Relaxed structures from a DFT study of a Si dangling bond (backed by two Si and one O) near the interface of Al2O3 on Si(001)

They can include metastable forms and reference structures, such as a clean host or a free molecule. Learned potentials proposed many of the starting structures, and made any amorphous part.

A reaction's end (Al54H5O94Si104, net moment 1 μB), relaxed in r2SCAN:
257
Lattice="10.8885 0 0 0 10.8885 0 0.0498 0.3116 31.9149" pbc="T T T"
O 1.496 4.191 0.053
O 4.009 7.073 0.123
Si 8.313 2.582 0.514
Si 0.262 5.243 0.516
Si 5.091 5.9 0.517
Si 6.025 10.234 0.464
Si 10.639 0.43 0.637
Si 2.561 3.046 0.58
Si 7.775 8.624 0.608
H 5.548 1.706 0.721
Si 3.021 8.231 0.743
Si 6.724 1.35 1.723
Si 1.372 6.916 1.809
Si 9.471 9.66 1.846
Si 1.398 1.491 1.92
Si 9.559 4.127 1.854
Si 4.112 4.228 1.89
Si 6.793 6.908 1.854
Si 4.324 9.629 2.022
Si 2.838 0.131 3.212
Si 5.511 2.832 3.204
Si 8.211 5.542 3.166
Si 2.707 5.564 3.249
Si 0.021 8.288 3.159
Si 8.16 0.089 3.302
Si 10.887 2.816 3.297
Si 5.544 8.214 3.384
Si 1.415 9.642 4.531
Si 4.133 1.513 4.603
Si 9.536 1.455 4.639
Si 1.371 4.205 4.623
Si 6.863 4.196 4.571
Si 4.093 6.88 4.638
Si 9.548 6.934 4.553
Si 6.866 9.613 4.701
Si 0.056 0.093 5.938
Si 2.743 8.284 5.947
Si 5.474 0.13 5.983
Si 2.751 2.847 5.968
Si 8.196 2.848 5.975
Si 5.486 5.533 5.957
Si 0.017 5.584 5.955
Si 8.24 8.26 6.008
Si 1.392 1.468 7.321
Si 6.841 1.487 7.347
Si 4.124 4.195 7.322
Si 9.559 4.214 7.328
Si 1.392 6.935 7.327
Si 6.838 6.903 7.334
Si 4.101 9.641 7.323
Si 9.604 9.642 7.332
Si 2.744 0.106 8.69
Si 8.231 0.118 8.684
Si 0.027 2.836 8.683
Si 5.473 2.854 8.693
Si 2.772 5.567 8.675
Si 8.204 5.561 8.702
Si 0.054 8.297 8.701
Si 5.476 8.283 8.683
Si 4.112 1.479 10.024
Si 1.398 4.207 10.024
Si 9.562 6.955 10.042
Si 6.86 9.644 10.034
Si 9.563 1.482 10.083
Si 6.843 4.204 10.062
Si 4.129 6.917 10.063
Si 1.389 9.649 10.088
Si 5.516 0.155 11.361
Si 2.741 2.823 11.377
Si 8.171 2.835 11.438
Si 0.04 5.591 11.365
Si 5.531 5.589 11.437
Si 2.757 8.271 11.419
Si 8.207 8.297 11.432
Si 0.024 0.117 11.469
Si 4.156 4.154 12.688
Si 9.535 4.271 12.706
Si 4.177 9.666 12.673
Si 1.399 1.5 12.804
Si 6.823 1.463 12.836
Si 1.375 6.913 12.781
Si 9.514 9.661 12.849
Si 6.899 6.947 12.851
Si 2.818 5.499 14.006
Si 10.839 2.923 14.056
Si 5.526 8.405 14.104
Si 2.849 10.975 14.061
Si 5.443 2.845 14.166
Si 8.269 5.555 14.227
Si 10.873 8.259 14.167
Si 8.145 11.018 14.278
Si 4.144 6.955 15.259
Si 1.435 4.177 15.366
Si 1.427 9.662 15.371
Si 9.493 1.645 15.523
Si 6.82 4.182 15.535
Si 4.092 1.458 15.561
Si 9.591 6.929 15.688
Si 6.757 9.671 15.725
Si 0.451 0.592 16.424
Si 2.152 2.272 16.577
Si 5.682 5.891 16.648
Si 2.67 8.127 16.615
Si 0.514 5.796 16.76
Si 7.95 2.724 17.045
Si 7.968 8.09 17.033
Si 5.583 0.427 17.104
O 1.57 7.008 17.164
O 6.847 6.89 17.294
O 6.961 1.379 17.514
H 4.886 5.345 17.764
O 3.601 8.714 17.784
H 0.132 0.306 17.851
O 2.201 2.355 18.239
O 0.427 5.032 18.206
O 8.522 8.75 18.395
O 8.284 3.357 18.469
O 5.177 0.387 18.738
Al 1.622 0.86 19.294
Al 1.067 3.634 19.253
O 1.526 10.035 19.268
Al 7.024 0.899 19.414
Al 3.746 8.28 19.449
O 8.787 0.627 19.605
O 2.509 4.681 19.588
O 5.451 7.638 19.584
O 0.349 2.058 19.687
O 5.423 4.719 19.825
Al 1.174 6.058 19.751
O 7.933 5.631 19.857
Al 8.657 9.648 19.927
Al 6.269 6.175 20.024
O 2.264 7.483 19.998
Al 7.641 3.793 20.147
O 10.705 7.221 20.088
O 6.587 2.313 20.315
Al 0.875 8.795 20.348
O 6.914 10.172 20.3
Al 4.437 0.216 20.429
O 2.89 1.057 20.528
Al 9.837 1.613 20.637
Al 3.911 4.444 20.576
O 0.289 4.689 20.576
Al 9.135 6.648 20.701
O 4.293 9.406 20.705
O 10.191 9.656 20.791
Al 6.039 8.721 20.972
O 8.1 8.129 21.084
O 9.078 3.147 21.163
O 4.142 3.048 21.623
O 6.115 6.651 21.775
O 5.244 0.745 21.923
O 6.938 4.08 22.049
O 3.419 5.51 22.009
O 10.625 0.953 22.058
Al 2.821 1.926 22.072
Al 5.858 2.52 22.066
O 1.399 9.237 22.099
Al 10.456 4.455 22.15
O 9.099 5.708 22.23
O 1.539 3.14 22.393
Al 10.664 10.056 22.512
Al 4.663 6.492 22.747
O 6.245 9.161 22.736
O 7.374 1.696 22.912
Al 8.221 8.472 22.887
Al 6.687 10.954 22.919
Al 8.337 3.143 22.973
Al 2.188 4.667 22.996
O 0.738 5.633 23.046
Al 7.232 5.6 23.096
O 3.997 7.995 23.248
O 10.014 8.329 23.159
O 8.377 10.245 23.259
O 2.191 0.92 23.355
Al 2.442 8.799 23.404
Al 0.446 1.832 23.53
O 10.082 3.192 23.452
Al 10.921 7.021 23.932
O 5.285 2.755 23.962
O 5.497 5.593 23.978
O 7.677 7.172 23.955
O 7.954 4.373 24.305
Al 4.993 9.202 24.268
O 10.796 10.828 24.255
O 2.987 4.174 24.468
O 5.737 10.852 24.495
O 1.478 7.87 24.563
Al 4.761 4.232 24.713
O 3.21 9.779 24.727
Al 9.175 10.5 24.843
Al 2.153 0.461 25.116
Al 5.077 1.446 25.088
O 1.055 2.08 25.327
O 10.272 6.174 25.33
Al 8.878 5.094 25.579
Al 7.429 7.719 25.646
O 5.732 8.309 25.619
O 3.455 1.601 25.708
O 8.616 9.057 25.701
Al 2.361 3.147 25.902
O 8.549 0.622 26.165
Al 2.02 8.472 26.192
O 4.519 4.368 26.486
O 7.757 6.143 26.451
O 1.493 10.25 26.498
O 5.872 2.023 26.559
O 1.867 4.875 26.661
O 3.483 7.457 26.723
O 9.893 4.251 26.776
Al 0.285 5.77 26.887
Al 3.441 5.732 27.066
O 0.8 7.535 27.139
Al 7.358 1.391 27.162
Al 5.198 8.149 27.382
Al 8.281 9.801 27.358
O 7.256 8.349 27.646
Al 4.749 2.865 27.709
O 2.843 2.914 27.839
Al 0.516 10.929 27.828
Al 9.664 3.013 27.956
O 9.992 9.792 27.951
O 7.948 2.714 28.102
O 5.661 6.592 28.239
Al 7.623 6.664 28.171
O 7.097 10.922 28.232
O 10.573 1.547 28.337
O 4.687 9.468 28.327
Al 10.678 8.189 28.448
O 9.417 7.006 28.593
Al 1.879 4.283 28.748
O 0.46 5.307 28.661
O 3.318 5.358 28.846
O 4.529 1.396 28.852
O 5.629 3.833 28.942
O 1.903 11.133 29.035
Al 5.479 10.767 29.094
Al 2.833 1.748 29.307
O 7.949 5.305 29.291
Al 5.012 5.443 29.393
Al 7.326 3.692 29.488
Al 9.793 5.474 29.609
O 9.793 3.564 29.654
O 1.471 2.877 29.836
O 0.71 8.674 29.771
Al 10.775 2.132 30.139
Al 1.476 10.029 30.375
O 5.702 10.792 30.836
O 0.366 0.462 31.004
O 5.541 5.594 31.01
O 7.498 3.195 31.12
O 3.43 2.51 31.19
O 10.333 6.009 31.17
H 8.255 8.537 31.15
H 4.356 2.313 31.444
O 2.594 9.649 31.589
O 9.726 1.981 31.857

A reaction's end (Al54H5O94Si104, net moment 1 μB), relaxed in r2SCAN:
257
Lattice="10.8885 0 0 0 10.8885 0 0.0498 0.3116 31.9149" pbc="T T T"
O 1.495 4.191 0.055
O 4.045 7.109 0.141
Si 8.332 2.587 0.538
Si 0.275 5.261 0.518
Si 5.122 5.931 0.52
Si 6.155 10.359 0.461
Si 2.576 3.061 0.583
Si 7.84 8.671 0.59
Si 10.665 0.449 0.65
Si 3.042 8.275 0.716
H 4.104 0.222 1.092
Si 6.9 1.289 1.847
Si 1.408 6.935 1.799
Si 6.817 6.967 1.835
Si 1.418 1.507 1.94
Si 4.133 4.247 1.871
Si 9.565 4.155 1.857
Si 9.526 9.666 1.867
Si 4.28 9.782 1.947
Si 5.51 2.782 3.124
Si 2.735 5.584 3.242
Si 8.202 5.569 3.159
Si 0.048 8.274 3.172
Si 2.767 0.116 3.302
Si 8.241 0.098 3.343
Si 0.011 2.843 3.297
Si 5.559 8.3 3.337
Si 6.848 4.179 4.521
Si 4.136 1.514 4.594
Si 1.39 4.229 4.619
Si 4.115 6.936 4.604
Si 9.553 6.937 4.557
Si 1.378 9.626 4.6
Si 9.583 1.48 4.67
Si 6.887 9.637 4.704
Si 5.493 5.547 5.917
Si 0.053 0.106 5.987
Si 5.482 0.144 5.983
Si 2.766 2.864 5.96
Si 8.193 2.864 5.961
Si 0.026 5.593 5.957
Si 2.755 8.285 5.964
Si 8.242 8.265 6.009
Si 1.414 1.483 7.33
Si 6.846 1.505 7.346
Si 4.13 4.222 7.309
Si 9.56 4.223 7.323
Si 1.398 6.94 7.337
Si 6.843 6.899 7.322
Si 4.112 9.652 7.326
Si 9.588 9.652 7.353
Si 2.758 0.117 8.698
Si 8.222 0.132 8.695
Si 0.031 2.845 8.681
Si 5.476 2.876 8.686
Si 2.776 5.574 8.68
Si 8.21 5.57 8.7
Si 0.056 8.309 8.705
Si 5.484 8.285 8.678
Si 4.12 1.496 10.025
Si 1.399 4.215 10.027
Si 9.565 6.966 10.044
Si 6.857 9.651 10.039
Si 9.566 1.493 10.084
Si 6.847 4.216 10.062
Si 4.132 6.927 10.064
Si 1.394 9.662 10.089
Si 5.516 0.166 11.364
Si 2.743 2.833 11.38
Si 8.174 2.846 11.439
Si 0.042 5.602 11.368
Si 5.534 5.6 11.438
Si 2.76 8.282 11.421
Si 8.21 8.307 11.434
Si 0.027 0.128 11.472
Si 4.157 4.166 12.69
Si 9.536 4.282 12.709
Si 4.176 9.679 12.677
Si 1.4 1.51 12.807
Si 6.826 1.473 12.838
Si 1.377 6.924 12.783
Si 6.9 6.958 12.854
Si 9.516 9.672 12.851
Si 2.819 5.51 14.009
Si 10.839 2.934 14.059
Si 5.526 8.417 14.105
Si 2.848 10.985 14.065
Si 5.444 2.854 14.168
Si 8.27 5.566 14.23
Si 10.873 8.269 14.169
Si 8.146 0.14 14.281
Si 4.144 6.968 15.262
Si 1.435 4.188 15.369
Si 1.427 9.673 15.374
Si 9.492 1.655 15.527
Si 6.82 4.193 15.537
Si 4.091 1.47 15.564
Si 9.59 6.94 15.69
Si 6.757 9.682 15.727
Si 0.451 0.603 16.427
Si 2.151 2.284 16.581
Si 5.681 5.902 16.65
Si 2.668 8.138 16.618
Si 0.512 5.807 16.762
Si 7.948 2.734 17.049
Si 7.966 8.101 17.037
Si 5.581 0.437 17.107
O 1.569 7.017 17.167
O 6.846 6.901 17.298
O 6.957 1.389 17.518
H 4.887 5.355 17.767
O 3.596 8.725 17.79
H 0.133 0.317 17.854
O 2.195 2.366 18.243
O 0.421 5.044 18.209
O 8.517 8.761 18.4
O 8.281 3.365 18.475
O 5.173 0.397 18.741
Al 1.614 0.869 19.296
Al 1.06 3.644 19.256
O 1.518 10.044 19.275
Al 7.018 0.909 19.419
Al 3.739 8.289 19.454
O 8.78 0.636 19.61
O 2.501 4.691 19.594
O 5.443 7.646 19.59
O 0.342 2.068 19.689
O 5.413 4.729 19.831
Al 1.166 6.067 19.756
O 7.925 5.639 19.863
Al 8.65 9.657 19.933
Al 6.261 6.183 20.03
O 2.257 7.492 20.004
O 10.698 7.23 20.095
Al 7.635 3.801 20.152
O 6.58 2.322 20.32
O 6.907 10.181 20.307
Al 4.429 0.226 20.431
Al 0.867 8.804 20.355
O 2.882 1.067 20.531
Al 9.831 1.622 20.64
Al 3.902 4.453 20.583
O 0.28 4.698 20.58
Al 9.127 6.656 20.707
O 4.286 9.417 20.709
O 10.183 9.663 20.798
Al 6.031 8.731 20.977
O 8.091 8.136 21.09
O 9.072 3.156 21.169
O 4.132 3.056 21.629
O 6.107 6.658 21.782
O 5.236 0.755 21.927
O 3.411 5.518 22.016
O 10.62 0.962 22.059
Al 2.81 1.936 22.075
Al 5.85 2.53 22.071
O 6.93 4.089 22.053
O 1.389 9.245 22.107
Al 10.449 4.462 22.155
O 9.092 5.716 22.237
O 1.529 3.15 22.398
Al 10.653 10.065 22.517
O 6.234 9.169 22.742
Al 4.655 6.5 22.753
O 7.365 1.705 22.918
Al 8.212 8.48 22.893
Al 6.678 10.963 22.921
Al 8.328 3.151 22.978
Al 2.181 4.675 23.004
O 0.729 5.64 23.053
Al 7.223 5.608 23.101
O 10.005 8.338 23.169
O 3.988 8.002 23.256
O 8.368 10.254 23.255
O 2.18 0.93 23.358
Al 2.433 8.806 23.41
Al 0.435 1.837 23.537
O 10.073 3.199 23.459
Al 10.911 7.028 23.938
O 5.277 2.767 23.967
O 5.489 5.603 23.986
O 7.665 7.18 23.962
O 7.945 4.381 24.31
Al 4.984 9.213 24.275
O 10.779 10.843 24.257
O 2.98 4.183 24.477
O 5.732 10.862 24.5
O 1.469 7.877 24.571
Al 4.754 4.243 24.723
O 3.204 9.79 24.728
Al 9.158 10.517 24.843
Al 2.15 0.47 25.118
Al 5.073 1.457 25.093
O 1.048 2.087 25.335
O 10.262 6.181 25.338
Al 8.867 5.102 25.585
O 5.717 8.323 25.633
O 3.45 1.61 25.711
Al 7.413 7.726 25.652
O 8.589 9.075 25.699
Al 2.353 3.156 25.908
O 8.542 0.646 26.162
Al 2.005 8.479 26.2
O 4.515 4.383 26.496
O 7.744 6.149 26.456
O 1.477 10.257 26.492
O 5.866 2.04 26.564
O 1.859 4.889 26.67
O 3.471 7.474 26.741
O 9.877 4.258 26.787
Al 0.273 5.778 26.897
Al 3.435 5.746 27.077
O 0.786 7.544 27.149
Al 7.352 1.407 27.165
Al 5.191 8.163 27.402
Al 8.262 9.808 27.358
Al 4.745 2.878 27.716
O 7.247 8.352 27.655
O 2.835 2.924 27.834
Al 0.489 10.945 27.811
O 9.974 9.801 27.941
Al 9.645 3.027 27.972
O 7.931 2.72 28.128
O 5.65 6.594 28.241
Al 7.61 6.663 28.178
O 7.086 10.931 28.224
O 10.55 1.557 28.345
Al 10.655 8.199 28.45
O 4.695 9.467 28.377
O 9.404 7.005 28.591
O 0.447 5.306 28.668
O 4.512 1.4 28.848
Al 1.871 4.291 28.751
O 3.311 5.364 28.855
O 5.621 3.833 28.965
O 1.878 11.138 29.011
Al 5.483 10.787 29.112
Al 2.811 1.749 29.285
O 7.937 5.309 29.311
Al 5.005 5.449 29.401
Al 7.319 3.693 29.526
Al 9.784 5.483 29.621
O 9.772 3.571 29.675
O 1.459 2.879 29.829
O 0.662 8.684 29.787
Al 10.766 2.139 30.149
Al 1.459 10.035 30.355
O 5.773 10.899 30.844
O 0.383 0.477 31.014
O 5.551 5.614 31.01
H 8.345 8.561 31.147
O 3.438 2.555 31.166
O 7.464 3.181 31.168
O 10.34 6.021 31.174
H 4.365 2.353 31.367
O 2.627 9.635 31.508
O 9.74 1.993 31.861

A reaction's end (Al54H5O94Si104, net moment 1 μB), relaxed in r2SCAN:
257
Lattice="10.8885 0 0 0 10.8885 0 0.0498 0.3116 31.9149" pbc="T T T"
O 1.325 4.33 0.101
O 3.966 7.121 0.106
Si 8.331 2.605 0.548
Si 5.061 5.955 0.51
Si 6.05 10.416 0.518
Si 2.45 3.242 0.645
Si 0.113 5.372 0.552
Si 7.746 8.74 0.649
Si 10.652 0.471 0.684
Si 2.976 8.257 0.759
Si 1.315 6.986 1.842
Si 6.753 6.986 1.846
Si 6.846 1.355 1.853
Si 1.387 1.589 1.949
Si 9.49 4.195 1.897
Si 4.062 4.339 1.919
Si 9.47 9.722 1.897
Si 4.291 9.697 1.994
Si 5.464 2.856 3.133
Si 2.808 0.188 3.217
Si 8.143 5.612 3.185
Si 10.883 8.349 3.206
Si 10.845 2.879 3.321
Si 2.672 5.653 3.289
Si 8.175 0.151 3.361
Si 5.506 8.287 3.379
Si 6.799 4.229 4.548
Si 4.118 1.559 4.594
Si 1.346 4.26 4.638
Si 9.514 6.977 4.573
Si 1.391 9.708 4.556
Si 9.527 1.523 4.692
Si 4.06 6.967 4.662
Si 6.844 9.66 4.715
Si 0.041 0.152 5.971
Si 5.453 0.18 5.99
Si 2.734 2.893 5.967
Si 8.149 2.909 5.983
Si 5.447 5.578 5.952
Si 10.878 5.63 5.971
Si 8.208 8.302 6.025
Si 2.716 8.355 5.978
Si 1.384 1.518 7.34
Si 4.096 4.242 7.329
Si 9.527 4.26 7.339
Si 6.811 6.934 7.34
Si 1.367 6.983 7.34
Si 4.082 9.698 7.344
Si 9.579 9.686 7.345
Si 6.815 1.536 7.36
Si 2.727 0.155 8.713
Si 8.207 0.162 8.693
Si 5.446 2.9 8.703
Si 10.892 2.88 8.689
Si 2.745 5.609 8.684
Si 8.179 5.603 8.716
Si 0.028 8.341 8.714
Si 5.454 8.321 8.69
Si 4.096 1.523 10.042
Si 1.376 4.245 10.035
Si 6.843 9.679 10.042
Si 9.547 1.518 10.091
Si 6.824 4.239 10.072
Si 4.109 6.952 10.07
Si 9.541 6.993 10.054
Si 1.371 9.687 10.098
Si 5.5 0.189 11.369
Si 2.721 2.861 11.389
Si 8.155 2.867 11.446
Si 0.019 5.627 11.376
Si 5.513 5.623 11.445
Si 2.739 8.304 11.426
Si 8.189 8.331 11.443
Si 10.896 0.151 11.479
Si 4.143 4.184 12.698
Si 9.52 4.299 12.716
Si 4.164 9.695 12.678
Si 1.386 1.528 12.814
Si 6.812 1.49 12.844
Si 1.361 6.942 12.789
Si 6.885 6.973 12.86
Si 9.503 9.688 12.858
Si 2.804 5.526 14.013
Si 10.827 2.95 14.063
Si 5.511 8.43 14.108
Si 2.837 10.998 14.067
Si 5.432 2.869 14.174
Si 8.254 5.577 14.238
Si 10.861 8.284 14.177
Si 8.133 0.153 14.284
Si 4.134 6.977 15.264
Si 1.429 4.195 15.371
Si 1.422 9.681 15.381
Si 9.486 1.663 15.526
Si 6.81 4.198 15.549
Si 4.089 1.474 15.567
Si 9.585 6.944 15.694
Si 6.752 9.685 15.727
Si 0.446 0.612 16.427
Si 2.151 2.288 16.579
Si 2.663 8.143 16.625
Si 5.669 5.909 16.654
Si 0.51 5.809 16.768
Si 7.962 8.1 17.035
Si 5.584 0.434 17.107
Si 7.948 2.731 17.051
O 1.562 7.024 17.173
O 6.839 6.905 17.297
O 6.961 1.385 17.519
H 4.867 5.374 17.772
O 3.602 8.718 17.796
H 0.13 0.326 17.855
O 2.205 2.358 18.241
O 0.432 5.036 18.21
O 8.517 8.755 18.398
O 8.297 3.35 18.478
O 5.189 0.375 18.744
Al 1.621 0.854 19.288
Al 1.071 3.63 19.253
O 1.515 10.029 19.268
Al 7.031 0.885 19.418
Al 3.755 8.266 19.455
O 8.794 0.611 19.608
O 2.514 4.676 19.589
O 5.457 7.622 19.594
O 0.351 2.055 19.682
O 5.431 4.705 19.823
Al 1.181 6.051 19.754
O 7.942 5.615 19.86
Al 8.663 9.634 19.937
Al 6.278 6.159 20.029
O 2.271 7.475 20.003
O 10.712 7.211 20.089
Al 7.652 3.779 20.153
O 6.598 2.299 20.319
O 6.922 10.162 20.322
Al 4.44 0.204 20.43
Al 0.88 8.784 20.35
O 2.893 1.043 20.521
Al 9.847 1.598 20.636
Al 3.918 4.431 20.573
O 0.294 4.683 20.58
Al 9.148 6.625 20.705
O 4.298 9.394 20.709
O 10.194 9.634 20.801
Al 6.043 8.706 20.978
O 8.108 8.106 21.085
O 9.092 3.131 21.17
O 4.149 3.031 21.615
O 6.126 6.624 21.781
O 5.249 0.73 21.925
O 10.649 0.934 22.044
O 6.95 4.061 22.05
O 3.429 5.491 22.011
Al 2.823 1.916 22.063
Al 5.866 2.504 22.064
O 1.409 9.219 22.106
Al 10.471 4.43 22.156
O 9.111 5.685 22.234
O 1.541 3.127 22.384
Al 10.673 10.039 22.512
O 6.245 9.138 22.74
Al 4.676 6.465 22.754
O 7.388 1.672 22.909
Al 8.241 8.444 22.884
Al 6.698 10.931 22.901
Al 8.351 3.118 22.974
Al 2.197 4.648 22.996
O 0.745 5.611 23.062
Al 7.246 5.575 23.098
O 10.03 8.305 23.176
O 8.386 10.219 23.237
O 2.206 0.906 23.349
O 4.01 7.964 23.26
Al 2.461 8.779 23.405
Al 0.453 1.795 23.537
O 10.096 3.161 23.46
O 5.303 2.743 23.946
O 5.51 5.569 23.989
Al 0.048 6.997 23.955
O 7.684 7.15 23.951
O 10.782 10.826 24.24
O 7.979 4.348 24.303
Al 5.016 9.183 24.268
O 2.998 4.14 24.459
O 5.777 10.831 24.498
O 1.497 7.854 24.574
Al 4.765 4.207 24.712
O 3.251 9.772 24.708
Al 9.168 10.488 24.823
Al 2.211 0.451 25.104
Al 5.128 1.435 25.076
O 1.085 2.04 25.334
O 10.291 6.158 25.365
Al 8.902 5.064 25.583
Al 7.434 7.684 25.639
O 5.744 8.295 25.639
O 3.506 1.589 25.708
O 8.602 9.044 25.684
Al 2.368 3.135 25.911
O 8.602 0.612 26.169
Al 2.032 8.439 26.2
O 7.742 6.094 26.423
O 1.499 10.224 26.441
O 5.94 2.041 26.528
O 4.501 4.323 26.489
O 1.866 4.86 26.634
O 3.501 7.428 26.742
O 9.89 4.231 26.814
Al 0.291 5.739 26.944
Al 3.421 5.695 27.073
Al 7.4 1.376 27.157
O 0.845 7.513 27.186
Al 8.296 9.75 27.344
Al 5.213 8.09 27.399
Al 4.744 2.817 27.674
O 7.299 8.289 27.66
Al 0.479 10.917 27.733
O 2.809 2.839 27.834
O 10.007 9.744 27.94
Al 9.685 2.997 28.002
Al 7.637 6.584 28.146
O 7.977 2.653 28.172
O 5.683 6.525 28.226
O 7.129 10.88 28.199
O 10.633 1.55 28.339
O 4.748 9.372 28.423
O 9.466 6.878 28.483
Al 10.668 8.134 28.462
O 4.545 1.297 28.696
O 0.522 5.228 28.713
Al 1.932 4.186 28.829
O 3.332 5.304 28.85
O 5.607 3.766 28.961
O 1.8 10.958 28.975
Al 5.545 10.728 29.065
Al 2.835 1.512 29.243
O 7.961 5.239 29.285
Al 5.02 5.399 29.397
Al 7.298 3.643 29.519
Al 9.813 5.424 29.621
O 9.87 3.531 29.698
O 1.626 2.769 29.944
O 0.537 8.532 29.914
Al 10.858 2.114 30.174
Al 1.305 9.939 30.365
O 5.741 10.96 30.837
O 0.334 0.445 31.031
H 4.394 0.882 30.968
O 3.412 1.094 31.01
O 5.527 5.629 31.012
O 7.493 3.175 31.157
O 10.183 6.075 31.184
H 8.206 8.688 31.174
H 3.056 11.149 31.432
O 2.493 9.647 31.569
O 9.752 2.021 31.903
